Relaxed structures from a DFT study of Ga on Te's site in free-standing monolayer GaTe

They can include metastable forms and reference structures, such as a clean host or a free molecule. Learned potentials proposed many of the starting structures, and made any amorphous part.

A slab (Ga73Te71, charge +1), relaxed in HSE06:
144
Lattice="24.5458 0 0 -12.2729 21.2573 0 0 0 21" pbc="T T F"
Te 4.2 2.35 7.895
Te 2.064 6.034 7.896
Te -10.163 19.986 7.895
Te 10.125 19.995 7.896
Te 8.237 2.368 8.032
Te 6.152 5.92 8.04
Te 4.108 9.492 8.046
Te 8.194 9.454 8.044
Te 6.13 12.994 8.042
Te 10.228 12.976 8.044
Te -8.16 16.482 8.033
Te 8.152 16.495 8.046
Te 12.267 16.512 8.041
Te -6.129 20.072 8.024
Te 12.31 2.363 8.076
Te 16.401 2.361 8.109
Te 10.251 5.906 8.054
Te 14.343 5.898 8.095
Te 18.436 5.889 8.138
Te -4.071 9.415 8.109
Te 12.29 9.438 8.066
Te 16.382 9.429 8.095
Te -0.007 9.458 8.093
Te -6.119 12.957 8.076
Te -2.048 12.986 8.079
Te 2.038 13.001 8.064
Te 14.329 12.969 8.054
Te -4.086 16.526 8.053
Te -0.003 16.535 8.067
Te 4.078 16.534 8.064
Te -2.036 20.075 8.053
Te 2.048 20.08 8.079
Te 6.124 20.077 8.093
Te 20.501 2.34 8.208
Te -2.003 5.875 8.208
Te 0.194 2.249 8.555
Ga 4.075 0.008 9.222
Ga 8.187 0.004 9.286
Ga 12.27 -0.001 9.326
Ga -1.962 3.494 9.339
Ga 6.183 3.536 9.26
Ga 10.259 3.55 9.314
Ga 2.458 3.799 9.268
Ga 0.09 7.111 9.345
Ga 4.103 7.128 9.266
Ga 8.204 7.096 9.297
Ga 12.282 7.085 9.328
Ga 2.059 10.648 9.319
Ga 6.16 10.647 9.305
Ga 10.238 10.622 9.309
Ga 14.323 10.621 9.328
Ga 8.178 14.142 9.305
Ga 12.275 14.147 9.297
Ga 16.374 14.14 9.314
Ga -4.092 14.174 9.326
Ga -0.003 14.178 9.327
Ga 4.093 14.17 9.315
Ga -10.198 17.677 9.261
Ga -6.138 17.708 9.287
Ga -2.05 17.717 9.314
Ga 2.038 17.713 9.327
Ga 6.126 17.692 9.319
Ga 10.196 17.682 9.266
Ga 12.258 20.771 9.268
Ga 8.205 21.166 9.345
Ga 14.336 3.542 9.351
Ga 18.408 3.542 9.399
Ga -4.092 7.087 9.399
Ga 16.367 7.083 9.365
Ga -6.127 10.613 9.351
Ga -2.046 10.643 9.353
Ga 4.078 21.25 9.354
Ga 0.103 2.301 11.426
Ga 4.025 0.038 11.681
Ga 8.157 0.013 11.738
Ga 6.101 3.541 11.72
Ga 2.114 3.772 11.692
Ga 4.097 7.124 11.731
Ga 8.192 7.094 11.748
Ga 12.271 14.158 11.748
Ga -10.244 17.746 11.72
Ga -6.161 17.729 11.738
Ga 10.197 17.69 11.731
Ga 12.11 21.083 11.692
Ga 12.25 0 11.779
Ga 14.305 3.544 11.805
Ga 10.218 3.55 11.766
Ga 0.062 7.122 11.801
Ga 12.268 7.088 11.781
Ga 16.347 7.095 11.819
Ga -6.144 10.639 11.805
Ga 6.157 10.646 11.756
Ga 10.232 10.626 11.763
Ga 14.314 10.632 11.782
Ga -2.051 10.656 11.804
Ga 2.06 10.651 11.772
Ga 8.177 14.145 11.756
Ga -4.103 14.191 11.779
Ga -0.006 14.184 11.78
Ga 4.092 14.17 11.769
Ga 16.353 14.176 11.766
Ga -2.063 17.724 11.767
Ga 2.031 17.713 11.78
Ga 6.124 17.691 11.772
Ga 4.065 21.248 11.804
Ga 8.182 21.185 11.801
Ga 18.355 3.559 11.852
Ga 22.28 3.671 11.85
Ga 20.413 7.125 11.852
Te 4.021 2.383 12.965
Te 8.148 2.372 12.991
Te 12.252 2.36 13.038
Te 6.125 5.906 12.965
Te 10.217 5.907 13.024
Te 8.185 9.447 13.014
Te 12.271 9.449 13.032
Te 0.007 9.477 13.041
Te 4.112 9.468 13.004
Te -6.146 13.009 13.038
Te -2.055 13.017 13.045
Te 2.043 13.003 13.03
Te 6.136 12.991 13.027
Te 10.229 12.988 13.015
Te 14.311 12.998 13.025
Te -0.019 16.544 13.031
Te 4.079 16.529 13.03
Te 8.175 16.505 13.004
Te 12.266 16.542 12.965
Te -8.208 16.557 12.992
Te -4.12 16.561 13.016
Te -10.281 20.125 12.966
Te -6.203 20.115 12.952
Te -2.084 20.088 13.016
Te 2.018 20.071 13.045
Te 6.115 20.056 13.041
Te 16.34 2.345 13.087
Te 20.444 2.309 13.093
Te -2.005 5.941 13.093
Te 14.305 5.904 13.058
Te 18.399 5.91 13.105
Te 2.09 5.985 13.095
Te -4.089 9.477 13.087
Te 16.358 9.459 13.058
Te 10.18 19.997 13.095

A slab (Ga73Te71, charge +1), relaxed in HSE06:
144
Lattice="24.5458 0 0 -12.2729 21.2573 0 0 0 21" pbc="T T F"
Te 4.199 2.345 7.893
Te 2.062 6.029 7.892
Te -10.164 19.98 7.89
Te 10.121 19.988 7.89
Te 8.238 2.362 8.03
Te 6.152 5.916 8.037
Te 8.193 9.449 8.045
Te 4.107 9.488 8.045
Te 6.128 12.989 8.043
Te 10.226 12.97 8.046
Te -8.161 16.475 8.031
Te 8.149 16.489 8.046
Te 12.265 16.504 8.039
Te -6.128 20.065 8.019
Te 12.309 2.358 8.079
Te 16.398 2.356 8.112
Te 10.251 5.901 8.056
Te 14.342 5.893 8.1
Te 18.432 5.885 8.141
Te -4.075 9.411 8.112
Te 12.289 9.432 8.07
Te 16.38 9.423 8.1
Te -0.01 9.454 8.091
Te -6.121 12.951 8.079
Te -2.05 12.981 8.081
Te 2.036 12.996 8.065
Te 14.327 12.962 8.057
Te -4.087 16.519 8.054
Te -0.005 16.53 8.069
Te 4.076 16.529 8.065
Te -2.037 20.069 8.054
Te 2.046 20.075 8.081
Te 6.12 20.071 8.093
Te 20.496 2.335 8.209
Te -2.008 5.873 8.208
Te 0.189 2.244 8.539
Ga 4.076 0.001 9.216
Ga 8.185 -0.001 9.285
Ga -1.961 3.487 9.329
Ga 6.184 3.531 9.256
Ga 10.257 3.544 9.316
Ga 2.452 3.792 9.261
Ga 0.089 7.106 9.342
Ga 4.101 7.123 9.262
Ga 8.202 7.09 9.297
Ga 12.281 7.079 9.332
Ga 2.057 10.643 9.318
Ga 6.158 10.641 9.305
Ga 10.237 10.616 9.312
Ga 14.322 10.615 9.333
Ga 8.176 14.136 9.306
Ga 12.273 14.141 9.298
Ga 16.371 14.135 9.316
Ga -4.095 14.169 9.328
Ga -0.005 14.173 9.328
Ga 4.091 14.165 9.316
Ga -10.2 17.67 9.257
Ga -6.14 17.702 9.286
Ga -2.052 17.711 9.316
Ga 2.036 17.708 9.329
Ga 6.124 17.687 9.319
Ga 10.195 17.677 9.263
Ga 12.254 20.767 9.258
Ga 8.204 21.16 9.342
Ga -0.005 21.251 9.329
Ga 14.334 3.536 9.355
Ga 18.404 3.538 9.402
Ga 16.365 7.078 9.37
Ga 20.451 7.082 9.402
Ga -2.048 10.637 9.355
Ga 18.417 10.608 9.355
Ga 4.076 21.245 9.356
Ga 0.096 2.298 11.421
Ga 4.022 0.032 11.674
Ga 8.153 0.007 11.737
Ga 6.099 3.536 11.715
Ga 2.109 3.767 11.684
Ga 4.094 7.119 11.727
Ga 8.189 7.089 11.748
Ga 12.268 14.153 11.749
Ga -6.164 17.725 11.737
Ga 10.195 17.684 11.728
Ga 14.3 17.739 11.716
Ga 12.108 21.077 11.681
Ga 10.215 3.545 11.767
Ga 14.302 3.539 11.809
Ga 22.274 3.669 11.839
Ga 0.06 7.119 11.798
Ga 12.265 7.083 11.786
Ga 16.343 7.091 11.825
Ga 2.057 10.646 11.771
Ga 6.155 10.641 11.756
Ga 10.23 10.62 11.765
Ga 14.311 10.627 11.786
Ga 18.399 10.635 11.809
Ga -2.054 10.652 11.805
Ga 8.175 14.14 11.757
Ga -4.106 14.186 11.782
Ga -0.009 14.179 11.781
Ga 4.09 14.166 11.77
Ga 16.35 14.171 11.768
Ga -2.066 17.719 11.768
Ga 2.029 17.708 11.781
Ga 6.122 17.686 11.772
Ga 4.062 21.243 11.807
Ga 8.18 21.179 11.798
Ga -0.026 21.252 11.782
Ga 18.349 3.556 11.855
Ga 20.408 7.122 11.855
Te -6.208 20.111 12.95
Te 4.017 2.379 12.957
Te 8.144 2.367 12.989
Te 12.248 2.355 13.041
Te 6.122 5.9 12.962
Te 10.213 5.901 13.026
Te 8.182 9.441 13.015
Te 12.268 9.444 13.036
Te 0.005 9.472 13.041
Te 4.109 9.462 13.002
Te -6.148 13.005 13.041
Te -2.057 13.012 13.046
Te 2.041 12.997 13.03
Te 6.133 12.986 13.028
Te 10.227 12.983 13.016
Te 14.309 12.994 13.028
Te -0.022 16.539 13.032
Te 4.077 16.524 13.031
Te 8.174 16.501 13.003
Te 12.264 16.538 12.964
Te -8.211 16.553 12.991
Te -4.124 16.557 13.017
Te -10.285 20.12 12.957
Te -2.088 20.083 13.017
Te 2.015 20.066 13.047
Te 6.114 20.051 13.042
Te 16.336 2.339 13.092
Te 20.443 2.305 13.086
Te -2.008 5.936 13.087
Te 14.302 5.899 13.063
Te 18.396 5.906 13.11
Te 2.087 5.979 13.091
Te -4.091 9.473 13.091
Te 16.355 9.455 13.063
Te 10.181 19.994 13.09

A slab (Ga73Te71, net moment 1 μB), relaxed in HSE06:
144
Lattice="24.5458 0 0 -12.2729 21.2573 0 0 0 21" pbc="T T F"
Te 4.123 2.361 7.976
Te 8.197 2.366 8.017
Te 12.286 2.362 8.028
Te 16.379 2.362 8.045
Te 2.053 5.943 7.97
Te 6.141 5.908 8.016
Te 10.238 5.905 8.018
Te 14.332 5.901 8.036
Te -4.084 9.434 8.047
Te -0.003 9.448 8.039
Te 8.188 9.45 8.01
Te 12.282 9.444 8.021
Te 16.374 9.439 8.038
Te 4.097 9.463 8.012
Te -6.131 12.98 8.032
Te -2.049 12.989 8.031
Te 2.04 12.995 8.021
Te 6.133 12.995 8.006
Te 10.23 12.987 8.012
Te 14.324 12.984 8.022
Te -8.18 16.522 8.022
Te -4.095 16.534 8.025
Te -0.006 16.536 8.025
Te 4.084 16.535 8.022
Te 8.173 16.525 8.015
Te 12.272 16.531 8.022
Te -10.215 20.055 7.989
Te -6.144 20.08 8.026
Te -2.048 20.078 8.024
Te 2.044 20.078 8.03
Te 6.134 20.078 8.041
Te 10.2 20.057 7.982
Te 0.062 2.333 8.121
Te 20.472 2.349 8.079
Te -2.028 5.895 8.078
Te 18.425 5.896 8.062
Ga 4.074 0.014 9.26
Ga 8.177 0.005 9.272
Ga 12.269 0 9.28
Ga -1.999 3.516 9.294
Ga 6.143 3.54 9.263
Ga 10.237 3.544 9.273
Ga 14.326 3.541 9.288
Ga 18.419 3.534 9.312
Ga 2.16 3.614 9.297
Ga -4.079 7.081 9.313
Ga 0.036 7.087 9.292
Ga 4.09 7.097 9.255
Ga 8.188 7.088 9.263
Ga 12.279 7.085 9.277
Ga 16.371 7.082 9.296
Ga -6.131 10.623 9.291
Ga -2.045 10.632 9.291
Ga 2.052 10.634 9.273
Ga 6.144 10.636 9.26
Ga 10.232 10.627 9.266
Ga 14.323 10.626 9.279
Ga -8.179 14.165 9.278
Ga -4.093 14.175 9.282
Ga -0.003 14.174 9.278
Ga 4.091 14.171 9.269
Ga 8.18 14.163 9.262
Ga 12.274 14.168 9.268
Ga -10.222 17.714 9.27
Ga -6.143 17.716 9.274
Ga -2.051 17.717 9.277
Ga 2.041 17.714 9.278
Ga 6.133 17.706 9.275
Ga 10.218 17.713 9.261
Ga 12.268 21.144 9.302
Ga 8.195 21.227 9.296
Ga 4.086 21.254 9.291
Ga 4.048 0.028 11.717
Ga 8.166 0.008 11.724
Ga 12.26 0 11.733
Ga 6.13 3.545 11.717
Ga 10.227 3.546 11.725
Ga 14.312 3.542 11.741
Ga 0.027 7.092 11.747
Ga 4.103 7.118 11.711
Ga 8.188 7.09 11.715
Ga 12.274 7.086 11.73
Ga 16.363 7.086 11.749
Ga -6.137 10.632 11.744
Ga -2.047 10.639 11.743
Ga 2.052 10.637 11.726
Ga 6.147 10.641 11.712
Ga 10.231 10.627 11.719
Ga 14.319 10.628 11.731
Ga -8.185 14.173 11.73
Ga -4.097 14.181 11.735
Ga -0.004 14.177 11.731
Ga 4.089 14.17 11.723
Ga 8.176 14.156 11.714
Ga 12.272 14.166 11.72
Ga -10.235 17.725 11.725
Ga -6.151 17.724 11.726
Ga -2.056 17.719 11.73
Ga 2.037 17.713 11.73
Ga 6.129 17.702 11.728
Ga 10.203 17.687 11.717
Ga 4.077 21.252 11.742
Ga 18.389 3.54 11.765
Ga 22.406 3.582 11.779
Ga 2.079 3.66 11.759
Ga -4.095 7.098 11.767
Ga 8.181 21.228 11.752
Ga 12.175 21.175 11.767
Ga 0.072 2.329 12.172
Te 20.436 2.336 13.023
Te 4.09 2.382 12.983
Te 8.18 2.37 12.973
Te 12.266 2.361 12.987
Te 16.347 2.354 13.007
Te -2.029 5.919 13.019
Te 6.138 5.914 12.959
Te 10.227 5.908 12.977
Te 14.315 5.904 12.993
Te 18.41 5.903 13.012
Te 2.089 5.98 13.024
Te 12.273 9.448 12.979
Te -4.09 9.462 13.008
Te 0.003 9.461 12.985
Te 4.11 9.472 12.969
Te 8.185 9.451 12.968
Te 16.363 9.45 12.994
Te -6.139 12.996 12.989
Te -2.049 13.002 12.989
Te 2.043 12.996 12.979
Te 6.135 12.99 12.975
Te 10.226 12.987 12.971
Te 14.316 12.99 12.98
Te -8.191 16.535 12.978
Te -4.103 16.545 12.982
Te -0.01 16.538 12.983
Te 4.081 16.529 12.98
Te 8.167 16.505 12.973
Te 12.265 16.53 12.966
Te 10.176 20.002 13.03
Te -10.249 20.079 12.985
Te -6.168 20.095 12.961
Te -2.063 20.081 12.981
Te 2.03 20.072 12.988
Te 6.119 20.063 12.988

A slab (Ga73Te71, charge +2, net moment 1 μB), relaxed in rev-vdW-DF2:
144
Lattice="24.6431 0 0 -12.3216 21.3416 0 0 0 21" pbc="T T F"
Te 4.214 2.338 7.906
Te 2.065 6.039 7.915
Te -10.185 20.077 7.9
Te 10.176 20.088 7.909
Te 8.262 2.37 8.01
Te 12.342 2.37 8.045
Te 6.181 5.941 8.019
Te 10.286 5.929 8.03
Te -0.004 9.514 8.038
Te 4.122 9.523 8.016
Te 8.225 9.49 8.024
Te 12.331 9.479 8.039
Te -6.15 13.023 8.045
Te -2.054 13.045 8.044
Te 6.158 13.043 8.024
Te 10.268 13.029 8.023
Te 14.383 13.025 8.029
Te 2.051 13.053 8.035
Te -8.189 16.556 8.009
Te -4.097 16.59 8.029
Te -0.001 16.599 8.038
Te 4.096 16.595 8.034
Te 8.188 16.565 8.015
Te 12.32 16.574 8.017
Te -6.133 20.139 8
Te 6.134 20.145 8.037
Te -2.041 20.151 8.029
Te 2.051 20.154 8.043
Te 20.51 2.339 8.082
Te 16.431 2.366 8.052
Te 14.384 5.925 8.054
Te 18.484 5.927 8.077
Te -2.039 5.965 8.083
Te -4.102 9.485 8.052
Te 16.435 9.478 8.054
Te 0.094 2.313 8.347
Ga 22.542 3.583 9.228
Ga 2.352 3.727 9.184
Ga 12.323 20.987 9.183
Ga -8.187 21.323 9.244
Ga 8.233 -0.001 9.299
Ga 12.321 -0.001 9.326
Ga 6.22 3.557 9.269
Ga 10.295 3.566 9.319
Ga 14.375 3.561 9.34
Ga 18.443 3.563 9.349
Ga 8.242 7.127 9.305
Ga 12.326 7.117 9.328
Ga 16.413 7.122 9.346
Ga 20.51 7.144 9.349
Ga 0.049 7.167 9.317
Ga 4.137 7.16 9.272
Ga -2.059 10.691 9.337
Ga 2.068 10.694 9.316
Ga 6.183 10.684 9.312
Ga 10.277 10.665 9.316
Ga 14.374 10.664 9.328
Ga 18.478 10.667 9.339
Ga -4.107 14.228 9.326
Ga 0 14.234 9.326
Ga 4.11 14.226 9.318
Ga 8.214 14.2 9.311
Ga 12.323 14.196 9.304
Ga 16.434 14.199 9.318
Ga -10.239 17.732 9.267
Ga 10.242 17.735 9.27
Ga -6.151 17.767 9.298
Ga -2.051 17.783 9.319
Ga 2.047 17.781 9.325
Ga 6.148 17.76 9.314
Ga 4.087 21.335 9.336
Ga 8.195 21.271 9.314
Ga 0.044 2.344 11.239
Ga 4.09 0.008 11.701
Ga 6.173 3.568 11.734
Ga 2.219 3.743 11.66
Ga 22.362 3.691 11.745
Ga 4.138 7.154 11.739
Ga 10.249 17.739 11.737
Ga 14.372 17.769 11.731
Ga 12.246 21.105 11.658
Ga 8.211 0.005 11.756
Ga 12.31 -0.001 11.784
Ga 10.269 3.567 11.776
Ga 14.362 3.564 11.799
Ga 18.42 3.579 11.81
Ga 8.238 7.128 11.763
Ga 12.319 7.118 11.787
Ga 16.401 7.13 11.805
Ga 0.033 7.155 11.771
Ga 20.484 7.158 11.81
Ga -2.059 10.692 11.794
Ga 2.065 10.69 11.774
Ga 6.181 10.681 11.769
Ga 10.274 10.667 11.775
Ga 14.37 10.671 11.787
Ga 18.469 10.678 11.799
Ga -4.113 14.238 11.784
Ga -0.002 14.236 11.784
Ga 4.109 14.227 11.777
Ga 8.216 14.205 11.768
Ga 12.321 14.2 11.762
Ga 16.42 14.221 11.775
Ga -6.167 17.785 11.755
Ga -2.059 17.788 11.777
Ga 2.045 17.782 11.783
Ga 6.151 17.766 11.773
Ga 4.087 21.335 11.793
Ga 8.198 21.293 11.769
Te 4.055 2.375 13.003
Te 8.194 2.373 13.043
Te 6.155 5.928 13.015
Te 4.116 9.494 13.049
Te -8.227 16.615 13.042
Te 8.212 16.587 13.048
Te 12.319 16.604 13.012
Te -10.297 20.196 13.003
Te -6.199 20.178 13.012
Te 20.551 2.338 13.064
Te 12.31 2.368 13.072
Te 16.417 2.358 13.099
Te -2.019 5.935 13.066
Te 10.263 5.929 13.066
Te 14.366 5.928 13.086
Te 18.476 5.932 13.095
Te 2.067 5.957 13.07
Te -4.102 9.503 13.1
Te 0.005 9.498 13.064
Te 8.217 9.485 13.059
Te 12.32 9.486 13.07
Te 16.424 9.493 13.086
Te 2.054 13.047 13.063
Te 6.161 13.042 13.063
Te 10.27 13.04 13.059
Te 14.372 13.046 13.066
Te -6.165 13.054 13.072
Te -2.057 13.056 13.073
Te -4.122 16.615 13.057
Te -0.009 16.604 13.067
Te 4.103 16.597 13.063
Te 6.154 20.146 13.062
Te 10.252 20.13 13.069
Te -2.075 20.161 13.057
Te 2.041 20.152 13.072

A slab (Ga73Te71, charge +1, net moment 2 μB), relaxed in rev-vdW-DF2:
144
Lattice="24.6431 0 0 -12.3216 21.3416 0 0 0 21" pbc="T T F"
Te 0 2.371 8.002
Te 4.141 2.355 7.974
Te 8.227 2.37 7.999
Te 12.322 2.371 8.004
Te 16.417 2.37 7.998
Te 20.503 2.356 7.974
Te 6.167 5.932 8.005
Te 10.271 5.929 8.003
Te 14.372 5.929 8.002
Te 18.476 5.932 8.004
Te -2.056 5.965 7.975
Te 2.057 5.965 7.974
Te -4.112 9.497 7.998
Te 0 9.501 7.995
Te 4.112 9.497 7.998
Te 8.217 9.488 8.003
Te 12.321 9.486 8.004
Te 16.426 9.488 8.003
Te -6.16 13.043 8.004
Te -2.054 13.047 8.004
Te 2.054 13.046 8.004
Te 6.16 13.043 8.004
Te 10.267 13.039 8.003
Te 14.376 13.039 8.003
Te -8.207 16.59 7.999
Te -4.104 16.597 8.004
Te 0 16.599 8.004
Te 4.104 16.597 8.004
Te 8.207 16.59 7.999
Te 12.322 16.592 8.006
Te -10.239 20.136 7.977
Te -6.147 20.148 7.996
Te 6.147 20.148 7.995
Te 10.239 20.136 7.977
Te -2.05 20.154 8.003
Te 2.05 20.154 8.003
Ga 2.099 3.583 9.203
Ga 22.546 3.582 9.203
Ga 12.322 21.293 9.208
Ga 8.224 -0.001 9.281
Ga 12.322 0 9.286
Ga 16.419 -0.001 9.281
Ga 6.179 3.558 9.269
Ga 10.275 3.561 9.284
Ga 14.368 3.561 9.284
Ga 18.464 3.558 9.269
Ga -4.117 7.13 9.269
Ga 0 7.137 9.263
Ga 4.117 7.13 9.27
Ga 8.225 7.12 9.282
Ga 12.321 7.117 9.285
Ga 16.418 7.12 9.282
Ga -2.058 10.68 9.281
Ga 2.058 10.68 9.281
Ga 6.168 10.675 9.284
Ga 10.27 10.67 9.285
Ga 14.373 10.67 9.285
Ga 18.476 10.675 9.284
Ga -4.107 14.228 9.286
Ga 0 14.231 9.285
Ga 4.107 14.228 9.286
Ga 8.214 14.22 9.284
Ga 12.321 14.216 9.283
Ga 16.429 14.22 9.284
Ga -10.259 17.768 9.271
Ga -6.155 17.777 9.282
Ga -2.051 17.784 9.285
Ga 2.051 17.783 9.285
Ga 6.156 17.777 9.282
Ga 10.26 17.768 9.271
Ga -8.195 21.33 9.265
Ga 8.195 21.33 9.264
Ga 8.221 0 11.738
Ga 12.321 0 11.743
Ga 16.422 0 11.738
Ga 2.185 3.633 11.686
Ga 6.193 3.567 11.73
Ga 10.276 3.563 11.741
Ga 14.367 3.563 11.741
Ga 18.449 3.567 11.729
Ga 22.457 3.633 11.687
Ga 0 7.124 11.719
Ga 4.131 7.137 11.73
Ga 8.23 7.123 11.74
Ga 12.321 7.118 11.743
Ga 16.413 7.123 11.739
Ga 20.511 7.138 11.729
Ga -2.056 10.677 11.738
Ga 2.056 10.677 11.738
Ga 6.17 10.675 11.741
Ga 10.271 10.669 11.743
Ga 14.372 10.669 11.743
Ga 18.473 10.675 11.741
Ga -4.107 14.228 11.743
Ga 0 14.23 11.742
Ga 4.107 14.228 11.743
Ga 8.215 14.218 11.742
Ga 12.321 14.21 11.74
Ga 16.428 14.218 11.742
Ga -6.157 17.779 11.739
Ga -2.052 17.784 11.742
Ga 2.052 17.784 11.742
Ga 6.157 17.78 11.739
Ga 10.26 17.752 11.731
Ga 14.384 17.751 11.731
Ga 12.322 21.189 11.692
Ga -8.204 21.337 11.72
Ga 8.204 21.337 11.72
Ga 0 2.372 12.02
Te 4.112 2.369 13.008
Te 8.22 2.37 13.024
Te 12.321 2.37 13.026
Te 16.423 2.37 13.023
Te 20.53 2.369 13.008
Te -2.054 5.935 13.006
Te 2.053 5.934 13.008
Te 6.162 5.929 13.01
Te 10.27 5.929 13.026
Te 14.373 5.929 13.026
Te 18.48 5.93 13.01
Te -4.109 9.491 13.023
Te 0 9.48 13.013
Te 4.108 9.491 13.023
Te 8.216 9.487 13.026
Te 12.321 9.485 13.026
Te 16.427 9.487 13.026
Te -6.16 13.043 13.026
Te -2.052 13.042 13.023
Te 2.053 13.042 13.023
Te 6.159 13.043 13.026
Te 10.267 13.04 13.026
Te 14.376 13.04 13.026
Te -8.209 16.594 13.025
Te -4.107 16.6 13.023
Te 0 16.599 13.025
Te 4.107 16.6 13.023
Te 8.21 16.595 13.024
Te 12.322 16.597 13.012
Te -10.261 20.152 13.008
Te -6.165 20.159 13.014
Te -2.054 20.155 13.023
Te 2.054 20.155 13.023
Te 6.165 20.159 13.014
Te 10.261 20.153 13.008

A slab (Ga73Te71, net moment 1 μB), relaxed in rev-vdW-DF2:
144
Lattice="24.6431 0 0 -12.3216 21.3416 0 0 0 21" pbc="T T F"
Te -10.245 20.12 7.94
Te 10.243 20.121 7.938
Te 4.109 2.366 8.014
Te 8.212 2.374 8.016
Te 12.324 2.372 8.018
Te 16.435 2.373 8.02
Te 20.541 2.363 8.029
Te -2.038 5.936 8.021
Te 2.043 5.942 8.004
Te 6.154 5.923 8.019
Te 10.267 5.923 8.012
Te 14.379 5.922 8.015
Te 18.493 5.921 8.026
Te -4.102 9.483 8.008
Te 0 9.493 8.016
Te 4.104 9.487 8.003
Te 8.212 9.477 8.002
Te 12.323 9.474 8.003
Te 16.433 9.476 8.006
Te -6.153 13.033 7.996
Te -2.054 13.049 8.005
Te 2.052 13.05 8.004
Te 6.154 13.035 7.992
Te 10.266 13.029 7.991
Te 14.378 13.028 7.992
Te -8.206 16.579 7.991
Te -4.107 16.603 8.003
Te -0.001 16.606 8.006
Te 4.105 16.603 8.002
Te 8.205 16.579 7.989
Te 12.322 16.586 7.988
Te -6.166 20.16 8.009
Te -2.055 20.161 8.01
Te 2.055 20.161 8.011
Te 6.164 20.159 8.011
Te 0.011 2.313 8.069
Ga 8.209 0 9.288
Ga 12.321 -0.001 9.291
Ga 16.432 -0.002 9.291
Ga 6.153 3.548 9.295
Ga 18.492 3.547 9.302
Ga -2.041 3.553 9.297
Ga 2.065 3.568 9.303
Ga 10.267 3.554 9.293
Ga 14.379 3.554 9.296
Ga -4.096 7.116 9.291
Ga 0.007 7.127 9.3
Ga 4.097 7.118 9.281
Ga 8.212 7.11 9.286
Ga 12.322 7.109 9.287
Ga 16.433 7.11 9.291
Ga -6.159 10.668 9.281
Ga -2.056 10.681 9.286
Ga 2.057 10.681 9.284
Ga 6.161 10.67 9.276
Ga 10.268 10.663 9.276
Ga 14.376 10.663 9.278
Ga -4.11 14.232 9.28
Ga 0 14.235 9.283
Ga 4.11 14.231 9.278
Ga 8.211 14.213 9.268
Ga 12.322 14.217 9.265
Ga 16.433 14.214 9.271
Ga -10.261 17.776 9.256
Ga -6.167 17.783 9.275
Ga -2.056 17.788 9.284
Ga 2.054 17.788 9.284
Ga 6.166 17.78 9.275
Ga 10.26 17.775 9.254
Ga 12.321 21.197 9.308
Ga -8.243 21.324 9.274
Ga 8.242 21.316 9.279
Ga 4.063 0 11.734
Ga 8.205 0.003 11.744
Ga 12.319 0 11.748
Ga 16.433 0 11.747
Ga -4.119 7.148 11.748
Ga 8.216 7.114 11.743
Ga 12.322 7.11 11.744
Ga 16.427 7.114 11.748
Ga 4.12 7.151 11.739
Ga -6.167 10.681 11.737
Ga -2.059 10.693 11.743
Ga 2.06 10.693 11.74
Ga 6.168 10.682 11.732
Ga 10.27 10.665 11.733
Ga 14.374 10.665 11.735
Ga -4.114 14.239 11.737
Ga -0.001 14.24 11.739
Ga 4.113 14.237 11.735
Ga 8.211 14.213 11.724
Ga 12.321 14.214 11.721
Ga 16.43 14.216 11.726
Ga -6.172 17.789 11.732
Ga -2.058 17.791 11.741
Ga 2.055 17.79 11.741
Ga 6.169 17.785 11.732
Ga 10.257 17.76 11.713
Ga 14.38 17.767 11.715
Ga 8.251 21.332 11.74
Ga 6.145 3.557 11.754
Ga 10.264 3.557 11.75
Ga 14.378 3.556 11.753
Ga 18.493 3.556 11.761
Ga -2.068 3.661 11.79
Ga 2.055 3.673 11.792
Ga 0.005 7.148 11.76
Ga 12.306 21.263 11.784
Ga 0.012 2.312 12.239
Te 4.072 2.373 13.026
Te 8.205 2.372 13.029
Te 12.32 2.37 13.028
Te 16.435 2.369 13.034
Te 20.568 2.366 13.031
Te 6.154 5.935 13.019
Te 10.267 5.928 13.025
Te 14.376 5.928 13.028
Te 18.49 5.933 13.027
Te -4.114 9.512 13.026
Te 0.001 9.521 13.022
Te 4.118 9.513 13.02
Te 8.214 9.487 13.015
Te 12.322 9.482 13.016
Te 16.43 9.487 13.019
Te -6.162 13.046 13.017
Te 6.161 13.045 13.015
Te 10.268 13.035 13.005
Te 14.375 13.036 13.007
Te -2.057 13.062 13.019
Te 2.056 13.061 13.017
Te -8.215 16.58 13.002
Te -4.116 16.61 13.014
Te -0.002 16.609 13.019
Te 4.112 16.607 13.014
Te 8.212 16.575 13
Te 12.32 16.585 12.988
Te -10.26 20.101 13.033
Te 10.249 20.088 13.04
Te -6.184 20.166 13.004
Te -2.061 20.16 13.023
Te 2.055 20.158 13.024
Te 6.176 20.16 13.008
Te -2.061 5.996 13.059
Te 2.072 6.007 13.062
